Relaxed surfaces of La2Mg5Ag3 (Cmc21)

Miller indices refer to the conventional cell with roughly a = 4.8 Å, b = 27.2 Å, c = 7.4 Å. A slab's termination, or an adsorbate's site, needn't be the most stable one. Unless it was free, the lattice is the bulk crystal's, which may come from another functional.

A (132) slab (24 Ag, 16 La and 40 Mg atoms), relaxed in r2SCAN+rVV10 with the first 32 atoms held:
80
Lattice="12.0933 0 0 5.7386 14.1624 0 0 0 26.6528" pbc="T T F"
Mg 14.223 6.832 11.225
La 5.463 5.956 11.368
La 3.86 0.365 11.514
Mg 16.255 12.203 11.601
Mg 12.923 13.51 11.599
Ag 11.412 7.419 11.709
Ag 6.692 2.197 11.844
Mg 7.498 11.361 11.759
La 9.907 1.407 11.852
Mg 8.649 6.844 11.881
Ag 10.732 11.777 12.185
Mg 1.138 2.18 12.518
Mg 4.47 3.237 13.288
Ag 3.453 7.946 13.412
Mg 6.263 8.705 13.365
Ag 14.651 12.993 13.816
Mg 7.806 3.826 13.91
Mg 12.783 8.31 13.89
Ag 11.04 3.239 14.01
Mg 10.397 5.932 13.997
La 9.597 9.33 13.996
La 13.731 5.056 14.141
La 5.773 13.628 14.286
Mg 12.43 11.303 14.373
Mg 9.098 12.61 14.372
Ag 7.587 6.519 14.481
Mg 15.766 10.461 14.532
La 6.081 0.507 14.624
Ag 2.866 1.297 14.616
Mg 4.823 5.944 14.654
Ag 6.906 10.877 14.957
Mg 9.406 1.28 15.291
Mg 13.904 10.367 7.87
Mg 8.516 9.966 8.086
Mg 6.033 7.674 8.3
Ag 11.311 9.361 8.428
Ag 4.392 0.619 8.561
Ag 6.572 4.936 8.614
Mg 3.539 5.565 8.595
Mg 12.925 7.136 8.601
La 5.306 11.049 8.688
Mg 10.936 0.238 8.763
La 7.59 1.332 8.815
La 9.518 6.58 8.767
Mg 8.018 13.021 8.755
Ag 15.442 8.299 8.927
La 1.439 2.479 9.106
Mg 11.312 12.201 9.149
Ag 10.377 3.128 9.199
Ag 14.539 12.651 9.362
Mg 4.878 3.056 9.783
Ag 7.201 8.824 10.573
Mg 8.257 4.144 10.695
Mg 9.874 9.6 10.69
Ag 6.381 13.916 10.905
La 13.311 10.163 11.096
Mg 11.639 4.717 11.2
Mg 4.44 9.226 11.217
Ag 2.741 4.134 11.25
Mg 12.792 2.357 16.036
Ag 11.777 6.889 16.169
Mg 14.514 7.746 16.173
Mg 4.12 3.035 16.462
Ag 10.842 12.181 16.598
Ag 7.207 2.473 16.704
La 10.026 4.151 16.84
Mg 9.105 7.421 16.793
La 5.791 8.466 16.776
Mg 6.734 5.127 16.937
Mg 12 9.585 16.897
La 14.098 12.754 17.016
Ag 3.999 5.723 17.179
Mg 8.652 10.494 17.161
Ag 11.124 0.446 17.312
Mg 5.325 11.772 17.271
La 8.066 13.8 17.26
Ag 15.204 10.01 17.408
Mg 13.427 5.066 17.505
Mg 5.685 0.532 17.98
Mg 8.783 1.453 18.668

A (152) slab (30 Ag, 20 La and 50 Mg atoms), relaxed in r2SCAN+rVV10 with the first 40 atoms held:
100
Lattice="12.0933 0 0 -2.5289 15.3153 0 0 0 28.7034" pbc="T T F"
Ag 8.296 3.119 11.958
Mg 9.411 0.499 12.204
Mg 6.075 1.356 12.201
Mg 3.854 7.548 12.237
Mg 2.743 2.642 12.436
La -0.582 3.658 12.536
Ag 0.552 0.832 12.698
Ag 10.424 7.419 12.948
Mg 7.19 8.015 12.956
La 5.465 4.621 13.057
Ag 2.25 5.4 13.192
Ag 2.837 12.156 13.212
Mg 5.647 12.911 13.303
La 1.021 9.182 13.405
Mg 9.781 10.07 13.423
Mg 0.074 12.428 13.747
Mg 8.79 5.261 13.853
Ag 6.971 10.559 14.005
La 8.981 13.412 14.036
Mg 4.207 9.963 14.07
Ag 4.471 1.732 14.522
Mg 0.028 6.161 14.801
Mg 3.056 14.427 14.768
Mg -0.28 15.284 14.765
Mg 11.01 1.255 15
La 7.686 2.271 15.1
Ag 6.29 14.76 15.262
Ag 6.598 6.032 15.511
Mg 3.364 6.628 15.52
La 1.639 3.234 15.621
Ag 10.517 4.013 15.756
Ag -0.989 10.769 15.776
Mg 1.822 11.524 15.866
La 9.289 7.795 15.969
Mg 5.955 8.683 15.986
Mg 8.341 11.041 16.311
Mg 4.964 3.874 16.416
Mg 0.382 8.576 16.634
Ag 3.145 9.172 16.569
La 5.155 12.025 16.6
Ag 5.833 10.257 7.978
Mg 2.809 10.677 8.138
Mg 5.301 12.953 8.065
Mg 3.655 0.247 8.198
Mg 7.809 15.186 8.24
La 8.697 11.9 8.447
Mg 0.067 12.421 8.543
Ag -1.524 14.611 8.492
Mg 4.534 7.946 8.837
Ag 2.651 13.333 8.894
La 7.181 0.754 9.11
Mg 9.936 2.597 9.607
Ag -0.019 4.424 9.669
Mg 1.125 1.812 9.817
Mg 6.528 4.021 9.816
Mg 7.627 8.882 9.773
La 3.151 4.967 10.044
Ag 4.399 2.164 10.089
Ag 2.145 8.767 10.252
La 9.266 5.977 10.549
Mg -1.194 9.394 10.461
Ag 6.545 13.569 10.544
Ag 6.082 6.675 10.662
La 4.812 10.634 10.814
Mg 9.207 14.371 10.806
Mg 1.442 11.438 10.923
Mg 0.512 6.724 11.229
Ag -1.36 12.013 11.309
Mg 3.804 13.83 11.294
La 0.598 14.786 11.366
Mg 7.962 11.378 11.558
Ag 0.64 0.423 17.104
Mg 8.338 4.774 17.345
Mg -0.755 13.097 17.268
Mg 8.039 13.982 17.282
Mg 4.635 15.217 17.497
La 3.809 0.879 17.651
Ag 2.447 13.378 17.845
Mg -0.321 5.424 17.863
Ag 2.727 4.826 17.988
La 9.945 1.865 18.248
Ag 6.66 2.695 18.301
Ag 7.337 9.25 18.306
La 5.589 6.389 18.456
Mg 10.076 10.078 18.459
Mg 2.303 7.374 18.757
Mg 4.66 9.631 19.005
Mg 1.132 2.792 19.091
Ag -0.447 7.908 19.085
La 1.319 10.687 19.176
Mg 8.984 7.184 19.258
Mg 7.608 11.818 19.44
Ag 6.401 14.361 19.53
Mg 4.282 3.491 19.773
Ag -1.419 12.251 19.927
Mg 4.212 12.616 19.917
La 9.571 15.044 20.157
Mg 0.899 13.805 20.271
La 6.269 0.554 20.543
Ag 2.977 1.192 20.604

A (172) slab (30 Ag, 20 La and 50 Mg atoms), relaxed in r2SCAN+rVV10 with the first 36 atoms held:
100
Lattice="12.0933 0 0 1.2969 16.8979 0 0 0 27.1936" pbc="T T F"
La 7.07 8.336 11.49
Mg 3.591 16.095 11.639
Mg 10.254 1.683 11.694
Ag 6.355 16.694 11.665
Mg 11.506 12.226 11.785
La 7.068 2.611 12.129
La 1.023 9.208 12.151
Ag 9.901 9.958 12.403
Ag 5.982 11.991 12.467
Mg 2.748 12.578 12.566
Mg 1.144 3.504 13.006
Mg 4.348 9.72 13.035
Mg 9.901 4.351 13.133
Ag 12.122 6.131 13.161
La 8.673 13.664 13.187
Mg 5.339 14.539 13.339
Ag 10.488 16.633 13.447
Ag 4.377 3.758 13.545
Mg 6.569 5.587 13.561
Mg 12.002 0.468 13.652
La 3.244 6.576 13.814
Mg 11.859 14.335 13.963
Ag 2.529 14.935 13.989
Mg 7.725 16.821 14.018
Mg 7.68 10.467 14.108
La 3.242 0.852 14.453
La 9.291 7.449 14.475
Ag 6.076 8.198 14.726
Ag 2.156 10.231 14.791
Mg 11.016 10.818 14.89
Mg 9.411 1.744 15.33
Mg 12.615 7.96 15.358
Mg 6.075 2.591 15.457
Ag 8.296 4.371 15.484
La 4.847 11.904 15.511
Mg 1.514 12.78 15.663
Ag 1.296 15.586 7.991
Mg 10.412 16.039 8.295
Mg 12.123 13.148 8.485
La 2.825 0.263 8.596
Mg 11.53 1.325 8.595
Mg 8.861 6.935 8.653
Mg 5.501 7.21 8.658
Ag 7.53 9.419 8.734
Mg 7.297 4.115 8.917
Ag 4.637 3.173 8.964
Mg 1.903 3.509 9.043
Mg 2.085 8.8 8.953
Ag 11.902 7.191 9.051
Mg 6.18 0.945 9.153
La 10.734 10.027 9.28
Ag 8.83 1.693 9.379
Mg 3.159 13.908 9.492
La 10.843 4.37 9.87
La 4.761 10.861 9.87
Ag 1.618 11.554 10.044
Ag 9.781 13.748 10.029
Mg 6.381 14.305 10.319
Mg 8.093 11.572 10.617
Mg 1.749 6.043 10.707
Mg 4.972 5.174 10.933
Ag 3.912 7.877 10.87
La 12.492 15.464 10.884
Ag 0.9 1.506 11.032
Mg 9.097 16.293 11.067
Ag 8.186 5.489 11.215
Mg 3.622 2.24 11.322
Mg 10.396 7.317 11.345
Mg 2.763 3.866 15.81
Ag 6.745 14.797 15.763
Mg 9.551 15.541 15.865
Ag 0.642 1.906 16.056
La 11.482 4.695 16.083
Mg 8.257 12.494 16.281
Mg 3.946 15.05 16.305
Mg 3.927 8.714 16.417
Ag 10.946 13.206 16.508
La 5.535 5.673 16.835
La 12.803 15.943 16.834
Ag 2.229 6.492 17.027
Ag 10.375 8.696 17.064
Mg 7.368 9.343 17.05
Mg 5.744 0.104 17.404
Ag 4.498 2.678 17.723
Mg 8.814 6.449 17.787
La 1.197 10.112 17.77
Ag 8.739 0.383 17.901
Mg 2.46 0.758 17.917
Ag 2.997 12.987 18.013
Mg 10.006 11.06 18.346
Mg 5.764 13.98 18.323
Mg 10.991 1.959 18.391
La 7.682 3.177 18.426
Mg 11.932 7.032 18.543
Mg 4.686 10.865 18.68
Ag 7.303 11.745 18.658
La 1.779 3.961 18.868
Mg 12.44 13.139 18.88
Ag 10.615 4.621 19.047
La 9.169 14.462 18.97

A (010) slab (6 Ag, 4 La and 10 Mg atoms), relaxed in r2SCAN+rVV10 with the first 7 atoms held:
20
Lattice="4.8097 0 0 0 7.3291 0 0 0 27.8698" pbc="T T F"
La 2.405 3.21 11.841
Mg 2.405 7.076 13.082
Ag 0 1.927 13.609
Mg 0 4.728 13.834
Mg 2.405 2.386 15.077
Ag 2.405 5.237 15.269
La 0 0.057 16.018
La 0 6.841 7.957
Mg 2.405 4.56 8.679
Mg 2.405 1.685 8.79
Ag 0 3.095 9.188
Ag 2.405 6.768 10.279
Mg 0 5.336 10.886
Mg 0 0.902 11.023
La 0 3.739 17.12
Ag 2.405 1.576 17.822
Mg 2.405 6.223 18.341
Mg 0 1.006 19.257
Ag 0 5.366 19.602
Mg 2.405 3.536 19.757

A (100) slab (30 Ag, 20 La and 50 Mg atoms), relaxed in r2SCAN+rVV10 with the first 20 atoms held:
100
Lattice="7.3291 0 0 0 26.9411 0 0 0 25.2594" pbc="T T F"
La 3.721 0.547 12.63
Mg 1.063 2.732 12.63
Ag 5.591 2.956 12.63
Mg 4.53 5.514 12.63
Mg 1.646 5.728 12.63
Ag 6.714 7.249 12.63
La 3.21 8.746 12.63
Mg 7.076 9.986 12.63
Mg 2.386 11.982 12.63
Ag 5.237 12.174 12.63
Ag 1.572 14.767 12.63
Mg 6.051 14.959 12.63
Mg 3.412 16.955 12.63
La 6.874 18.195 12.63
Ag 3.049 19.692 12.63
Mg 5.311 21.213 12.63
Mg 0.866 21.427 12.63
Ag 1.927 23.985 12.63
Mg 4.728 24.209 12.63
La 0.057 26.394 12.63
Mg 1.493 5.986 7.633
Mg 5.157 20.955 7.633
Mg 2.198 12.263 7.665
Mg 5.862 14.678 7.665
Mg 4.45 5.228 7.838
Mg 0.785 21.713 7.838
Ag 6.054 2.837 7.918
Mg 1.583 2.923 7.901
La 3.441 8.897 7.873
La 7.106 18.044 7.873
Mg 5.247 24.018 7.901
Ag 2.39 24.105 7.918
La 4.002 0.421 7.97
Ag 6.455 7.267 8.007
Ag 5.013 11.981 8.024
Ag 1.349 14.96 8.024
Ag 2.791 19.674 8.007
La 0.338 26.52 7.97
Mg 7.066 9.975 8.233
Mg 3.401 16.967 8.233
Ag 1.946 10.55 10.134
Ag 5.61 16.391 10.134
Ag 1.715 1.298 10.231
La 6.946 4.729 10.182
Ag 3.014 6.146 10.157
Mg 0.925 7.95 10.247
La 0.036 12.982 10.233
La 3.7 13.959 10.233
Mg 4.59 18.991 10.247
Ag 6.679 20.795 10.157
La 3.281 22.213 10.182
Ag 5.38 25.643 10.231
Mg 6.174 1.48 10.316
Mg 2.51 25.461 10.316
Mg 3.558 3.419 10.415
Mg 5.264 7.703 10.356
Mg 4.77 10.663 10.413
Mg 1.105 16.278 10.413
Mg 1.599 19.238 10.356
Mg 7.222 23.522 10.415
Mg 3.558 3.419 14.844
Mg 4.77 10.663 14.846
Mg 1.105 16.278 14.846
Mg 7.222 23.522 14.844
Mg 6.174 1.48 14.943
Mg 5.264 7.703 14.903
Mg 1.599 19.238 14.903
Mg 2.51 25.461 14.943
Ag 1.715 1.298 15.028
Mg 0.925 7.95 15.012
La 0.036 12.982 15.026
La 3.7 13.959 15.026
Mg 4.59 18.991 15.012
Ag 5.38 25.643 15.028
La 6.946 4.729 15.078
Ag 3.014 6.146 15.103
Ag 1.946 10.55 15.126
Ag 5.61 16.391 15.126
Ag 6.679 20.795 15.103
La 3.281 22.213 15.078
Mg 7.066 9.975 17.027
Mg 3.401 16.967 17.027
Ag 5.013 11.981 17.236
Ag 1.349 14.96 17.236
La 4.002 0.421 17.29
Ag 6.054 2.837 17.341
Ag 6.455 7.267 17.252
Ag 2.791 19.674 17.252
Ag 2.39 24.105 17.341
La 0.338 26.52 17.29
Mg 1.583 2.923 17.359
Mg 4.45 5.228 17.421
La 3.441 8.897 17.386
La 7.106 18.044 17.386
Mg 0.785 21.713 17.421
Mg 5.247 24.018 17.359
Mg 1.493 5.986 17.626
Mg 2.198 12.263 17.594
Mg 5.862 14.678 17.594
Mg 5.157 20.955 17.626

A (171) slab (24 Ag, 16 La and 40 Mg atoms), relaxed in r2SCAN+rVV10 with the first 37 atoms held:
80
Lattice="8.7664 0 0 0.4696 19.4816 0 0 0 26.2475" pbc="T T F"
Mg 3.784 18.959 11.163
Ag 2.08 16.674 11.319
Ag 1.186 5.638 11.42
Ag 0.38 10.356 11.424
Mg 7.705 15.72 11.501
La 5.75 1.808 11.751
La 3.578 7.805 11.794
Mg 7.321 12.421 11.849
Mg 0.25 2.989 11.924
Mg 6.654 9.118 11.925
La 1.834 13.49 11.918
Ag 4.763 11.066 12.166
Mg 3.528 4.373 12.32
La 0.517 19.081 12.35
Mg 6.81 5.414 12.364
Ag 6.167 17.962 12.384
Mg 4.422 15.719 12.544
Ag 2.634 1.726 12.867
Mg 0.299 7.827 12.865
Mg 2.271 10.511 13.381
Mg 1.145 16.054 13.944
Ag 8.208 13.769 14.099
Ag 7.313 2.733 14.2
Ag 6.508 7.451 14.205
Mg 5.066 12.815 14.281
La 3.581 18.385 14.531
La 0.939 4.9 14.574
Mg 4.682 9.516 14.629
Mg 6.378 0.084 14.704
Mg 4.015 6.213 14.706
La 7.961 10.585 14.699
Ag 2.124 8.161 14.947
Mg 0.889 1.468 15.101
Mg 4.172 2.509 15.145
La 6.645 16.176 15.13
Ag 3.529 15.057 15.164
Mg 1.783 12.814 15.324
Mg 7.607 16.416 7.766
Mg 5.958 2.04 8.399
Ag 4.627 19.373 8.618
Ag 3.63 8.451 8.826
Ag 3.004 13.199 8.935
Mg 1.581 18.448 8.916
La 8.357 4.585 9.082
Mg 2.98 5.753 9.095
La 5.977 10.817 9.071
Mg 0.363 12.149 9.135
Mg 1.095 15.262 9.086
La 4.473 16.273 9.17
Ag 7.184 14.051 9.31
Mg 6.118 7.2 9.517
La 2.607 2.412 9.595
Ag 8.357 1.376 9.698
Mg 0.546 8.157 9.734
Mg 7.079 18.598 9.69
Ag 5.312 4.504 10.039
Mg 2.805 10.691 10.167
Mg 4.933 13.446 10.778
Mg 6.419 4.96 15.483
Ag 0.48 18.312 15.714
Mg 8.473 7.717 16.193
Mg 7.391 13.11 16.809
Ag 5.546 10.809 16.868
Mg 2.553 10.003 16.955
Ag 5.148 19.463 16.975
Ag 4.204 4.502 17.135
La 7.104 2.199 17.284
La 1.099 15.57 17.309
Ag 8.328 5.269 17.431
Mg 2.205 6.513 17.366
La 5.435 7.592 17.462
Mg 1.623 3.356 17.571
Mg 1.658 0.013 17.685
Mg 4.279 16.924 17.681
Ag 1.107 12.273 17.828
La 4.153 13.368 17.836
Mg 7.397 18.214 17.855
Mg 8.025 10.208 18.05
Ag 6.668 15.478 18.127
Mg 3.966 2.008 18.567

A (131) slab (18 Ag, 12 La and 30 Mg atoms), relaxed in r2SCAN+rVV10 with the first 21 atoms held:
60
Lattice="8.7664 0 0 3.9583 14.7593 0 0 0 27.5632" pbc="T T F"
Mg 2.938 8.947 12.004
Mg 9.449 6.523 12.449
Mg 4.422 14.493 12.403
La 10.6 12.192 12.664
Mg 6.167 5.542 12.801
Mg 2.889 4.11 12.955
Mg 7.321 11.176 13.002
La 8.389 2.952 13.239
Ag 9.146 9.103 13.387
Mg 5.953 0.571 13.574
Ag 4.763 10.041 13.806
Ag 5.273 3.296 14.304
Mg 6.654 8.145 14.317
La 2.686 1.131 14.627
Ag 8.208 13.273 14.579
La 3.578 6.879 14.69
Ag 8.337 0.107 15.08
Mg 11.037 9.984 15.141
Mg 5.066 12.458 15.107
Ag 9.952 4.731 15.16
Mg 9.065 7.304 15.674
Ag 6.149 8.022 8.139
Mg 5.498 10.663 8.507
Mg 8.726 7.118 9.104
Mg 3.263 8.123 9.093
La 5.056 14.059 9.283
Mg 5.658 5.585 9.354
Mg 9.735 12.976 9.401
La 2.218 4.571 9.716
Mg 8.39 2.303 9.819
Ag 3.034 10.972 9.794
Ag 7.321 11.846 10.201
Mg 9.293 9.895 10.309
Ag 7.943 4.906 10.678
Ag 7.014 0.145 10.861
La 5.133 2.601 10.976
La 6.242 8.542 11.071
Ag 2.09 1.745 11.238
Ag 3.84 6.369 11.485
Mg 4.91 11.697 11.585
Mg 7.67 14.112 11.689
Mg 6.734 5.031 15.958
Mg 10.74 12.829 16.018
La 7.953 10.634 16.268
Mg 3.536 3.918 16.427
Mg 8.63 2.551 16.519
Mg 4.795 9.373 16.821
La 5.567 1.138 16.959
Ag 6.81 7.496 17.178
Mg 6.73 13.799 17.38
Ag 2.269 8.085 17.455
Ag 2.229 1.805 17.701
Ag 4.669 11.941 17.719
Mg 4.434 6.435 18.031
La 9.592 5.227 18.195
Mg 11.033 10.73 18.315
Ag 9.175 12.847 18.325
La 12.21 14.625 18.383
Mg 8.688 8.597 18.836
Mg 6.787 11.142 19.178

A (152) slab (30 Ag, 20 La and 50 Mg atoms), relaxed in r2SCAN+rVV10 with the first 34 atoms held:
100
Lattice="12.0933 0 0 -2.5289 15.3153 0 0 0 28.0073" pbc="T T F"
La 9.289 7.795 11.83
Mg 5.955 8.683 11.848
Mg 8.341 11.041 12.173
Mg 4.964 3.874 12.278
Ag 3.145 9.172 12.43
Mg 0.382 8.576 12.496
La 5.155 12.025 12.462
Ag 0.645 0.345 12.948
Mg 8.296 4.774 13.226
Mg -0.769 13.04 13.193
Mg 7.988 13.897 13.19
Mg 4.656 15.183 13.425
La 3.86 0.884 13.526
Ag 2.464 13.373 13.687
Ag 2.772 4.645 13.937
Mg -0.461 5.241 13.945
La 9.907 1.847 14.047
Ag 6.692 2.626 14.181
Ag 7.279 9.383 14.201
Mg 10.089 10.137 14.292
La 5.463 6.408 14.394
Mg 2.13 7.296 14.412
Mg 4.515 9.654 14.736
Mg 1.138 2.487 14.842
Ag -0.681 7.786 14.994
La 1.329 10.638 15.026
Mg 8.649 7.189 15.06
Ag 6.384 14.273 15.511
Mg 4.47 3.387 15.79
Mg 7.498 11.653 15.757
Mg 4.162 12.51 15.754
Mg 0.83 13.796 15.989
La 9.599 14.812 16.089
Ag -1.361 11.986 16.251
Ag 8.13 2.821 8.13
Mg 2.694 2.123 8.339
Mg 9.513 0.443 8.366
Mg 6.094 0.498 8.361
La 11.409 3.717 8.556
Ag 0.386 0.775 8.798
La 5.281 4.29 8.873
Ag 10.316 7.211 8.985
Mg 7.316 7.935 9.043
Mg 5.405 13.087 9.028
Mg 4.308 7.501 9.108
Mg -0.086 12.151 9.127
Ag 2.629 12.53 9.125
Ag 2.238 5.399 9.205
Mg 9.686 10.007 9.163
La 1.08 8.826 9.278
Mg 8.609 5.15 9.736
Mg 4.131 10.331 9.743
Ag 6.913 10.637 9.864
La 8.923 13.35 9.913
Ag 4.499 1.654 10.422
Mg -0.067 14.952 10.49
Mg 0.017 6.066 10.867
Mg 10.962 1.225 10.979
La 7.632 2.232 11.045
Mg 3.111 14.405 11
Ag 6.274 14.713 11.131
Ag 6.41 6.037 11.197
La 1.665 3.095 11.438
Ag -1.014 10.752 11.525
Ag 10.478 3.96 11.597
Mg 3.183 6.473 11.648
Mg 1.709 11.545 11.615
Ag 11.098 3.258 16.493
La 6.081 0.457 16.583
Mg 7.805 3.93 16.558
Ag 2.926 1.202 16.765
Ag 3.533 7.952 16.792
Mg 6.337 8.695 16.756
La 1.71 5.067 17.005
Mg 10.429 5.881 16.954
Mg 9.335 1.174 17.271
Mg 0.721 8.269 17.282
Mg 5.068 5.759 17.597
Ag 7.751 6.504 17.735
La 9.592 9.241 17.658
Mg 3.808 10.377 18.084
Ag 2.577 12.968 18.108
Mg 0.815 2.082 18.313
Mg 0.45 11.137 18.372
Ag 6.832 10.698 18.538
Mg 9.045 12.424 18.638
La 5.81 13.579 18.643
Mg 4.121 2.734 18.867
Ag 7.25 1.956 18.987
La -0.268 14.366 19.029
Ag 8.642 15.294 19.042
Ag -0.227 6.435 19.255
Mg 2.534 7.506 19.448
La 10.066 3.453 19.469
Mg 6.784 4.577 19.762
Mg 2.931 15.304 19.78
Ag 4.07 5.328 20.04
La 5.945 8.043 19.981
Mg 9.225 6.642 20.068
Mg 1.442 4.488 20.291

A (111) slab (18 Ag, 12 La and 30 Mg atoms), relaxed in r2SCAN+rVV10 with the first 20 atoms held:
60
Lattice="8.7664 0 0 1.3194 13.6198 0 0 0 26.9777" pbc="T T F"
Ag 2.634 1.452 11.798
La 5.322 8.984 11.797
Mg 4.634 12.251 11.828
Mg 6.426 5.681 12.037
Ag 7.313 3.065 12.235
Mg 2.043 8.096 12.397
La 1.367 13.074 12.691
Mg 4.172 3.466 13.118
Ag 3.869 6.203 13.326
Ag 2.93 10.54 13.35
Ag 7.017 12.21 13.403
Ag 8.252 7.219 13.478
Mg 0.889 2.616 13.722
Mg 8.555 9.897 14.078
Mg 6.378 1.279 14.256
Mg 1.376 5.532 14.48
La 3.111 0.24 14.842
Mg 5.76 7.524 14.778
Mg 5.272 10.535 14.904
La 7.067 4.413 15.181
Mg 7.428 13.013 7.817
Ag 5.193 1.965 8.11
La 8.525 9.832 8.125
Mg 9.007 6.365 8.224
Ag 0.876 3.691 8.452
Mg 4.505 8.921 8.491
La 3.824 13.412 8.735
Mg 6.747 4.101 9.351
Ag 6.515 7.017 9.359
Ag 5.818 11.189 9.352
Ag 2.058 7.985 9.528
Ag 9.612 12.676 9.456
Mg 3.381 3.187 9.697
Mg 8.926 1.762 10.214
Mg 4.003 6.149 10.199
Mg 2.419 10.548 10.395
La 5.693 0.812 10.876
Mg 8.392 8.161 10.91
Mg 7.93 11.093 11.114
La 0.942 4.972 11.227
La 2.682 8.397 15.749
Ag 8.721 0.927 15.754
Mg 2.023 11.686 15.817
Mg 3.879 5.142 15.86
Ag 4.605 2.521 16.158
Mg 8.253 7.374 16.507
La 7.567 12.473 16.621
Mg 1.563 3.025 16.772
Ag 9.002 9.883 17.218
Ag 1.612 5.687 17.397
Ag 4.48 11.789 17.369
Ag 5.776 6.376 17.489
Mg 6.859 2.02 17.703
Mg 5.921 9.246 17.662
Mg 4.066 0.691 18.385
La 0.819 0.116 18.531
Mg 7.987 4.878 18.491
Mg 2.631 10.243 18.625
Mg 3.469 7.269 18.768
La 4.16 3.97 18.911

A (021) slab (12 Ag, 8 La and 20 Mg atoms), relaxed in r2SCAN+rVV10 with the first 16 atoms held:
40
Lattice="4.8097 0 0 -2.4048 15.3353 0 0 0 28.3127" pbc="T T F"
La 0 3.962 11.933
Mg 0 0.564 12.002
Ag 0 7.942 12.075
Mg 2.405 6.438 12.314
Mg 2.405 12.989 12.922
Ag 2.405 1.668 12.998
La 2.405 9.627 13.605
Ag 0 11.972 14.055
Mg 2.405 4.085 14.258
Mg 0 1.755 14.637
Mg 0 14.772 14.625
Mg 0 6.9 14.736
Ag 0 4.322 15.726
Mg 0 9.914 16.101
La 2.405 12.341 16.3
Ag 2.405 8.405 16.398
Mg 2.405 0.35 7.824
Mg 2.405 13.582 8.223
Mg 0 3.412 8.639
Mg 0 11.446 8.595
Ag 0 0.78 9.234
Mg 0 6.388 9.669
Ag 2.405 4.899 9.854
La 2.405 8.826 9.904
Mg 2.405 2.092 10.238
Ag 2.405 11.792 10.333
La 0 13.997 10.708
Mg 0 10.747 11.536
Mg 2.405 5.696 16.585
Ag 0 0.038 16.836
La 2.405 2.214 17.125
Mg 0 14.212 17.746
La 0 7.478 18.365
Ag 0 11.442 18.488
Mg 0 4.147 18.556
Mg 2.405 9.936 18.677
Ag 2.405 5.329 19.233
Mg 0 1.197 19.466
La 2.405 13.19 19.896
Ag 2.405 0.056 20.174

A (151) slab (24 Ag, 16 La and 40 Mg atoms), relaxed in r2SCAN+rVV10 with the first 31 atoms held:
80
Lattice="8.7664 0 0 -2.1692 16.8082 0 0 0 28.4538" pbc="T T F"
La 4.9 8.838 12.003
Mg -0.599 10.03 11.978
Mg 5.961 12.495 12.011
Mg 2.678 11.461 12.14
Mg -0.551 14.958 12.106
Mg 3.59 0.882 12.171
Ag 0.761 4.214 12.34
Mg 6.386 3.303 12.678
La -0.802 6.758 12.959
Ag 1.784 8.941 13.117
Ag 4.848 5.66 13.177
La 0.514 1.173 13.458
Ag 5.658 14.808 13.489
Mg 6.002 0.106 13.567
Mg 3.103 3.474 13.706
Ag 1.275 15.631 14.104
Mg 3.165 13.67 14.189
Ag 6.463 10.155 14.265
La 0.089 12.353 14.276
Mg -0.174 4.036 15.031
La 2.261 6.433 15.225
Mg 5.528 7.625 15.201
Mg 3.322 10.09 15.234
Mg 5.577 12.553 15.329
Mg 0.039 9.056 15.363
Mg -1.218 15.285 15.393
Ag 6.888 1.809 15.563
Mg 3.747 0.898 15.9
La 5.325 4.353 16.182
Ag 7.912 6.536 16.34
Ag 2.209 3.255 16.4
Ag 2.966 14.99 8.012
La 7.776 0.286 8.098
Mg 5.121 8.542 8.665
Mg 2.178 12.341 8.706
Mg 4.046 0.577 8.792
Mg 6.125 3.284 8.791
La -1.226 11.143 8.896
Mg 5.346 13.768 8.984
Mg -0.305 14.733 8.994
Ag 3.312 6.494 9.277
Mg 0.276 5.675 9.664
La 1.763 9.115 9.799
Ag 4.477 11.215 9.87
Ag 7.506 8.093 10.043
Ag 1.598 0.439 10.185
La 3.077 3.518 10.239
Mg -0.253 2.589 10.375
Mg 5.791 5.813 10.381
Ag 6.026 1.207 10.793
Ag 0.35 12.562 11.011
La 2.718 14.781 11.02
Mg 5.767 16.039 11.065
Mg 2.472 6.418 11.871
La 4.463 15.611 16.629
Mg 1.261 14.457 16.724
Ag 3.167 12.436 16.803
Mg 0.543 1.117 16.851
Mg 0.732 11.249 17.32
Ag -1.244 13.189 17.289
Ag 3.798 7.852 17.428
La 6.293 10.041 17.565
Mg 6.04 1.621 18.324
Mg 0.693 7.915 18.258
La -0.239 4.101 18.421
Mg 2.932 5.468 18.571
Mg 6.074 6.759 18.564
Mg 5.089 13.115 18.634
Mg 3.063 10.094 18.729
Ag 2.029 16.206 18.688
Mg -0.915 15.409 18.929
Ag 5.32 4.134 19.253
Ag 8.547 0.965 19.399
La 2.805 2.031 19.355
Ag 0.524 10.278 19.829
La 2.012 13.21 19.857
Mg 4.531 15.827 20.02
Mg -1.248 12.331 20.073
Ag 5.052 10.996 20.354
Mg 7.008 8.984 20.586
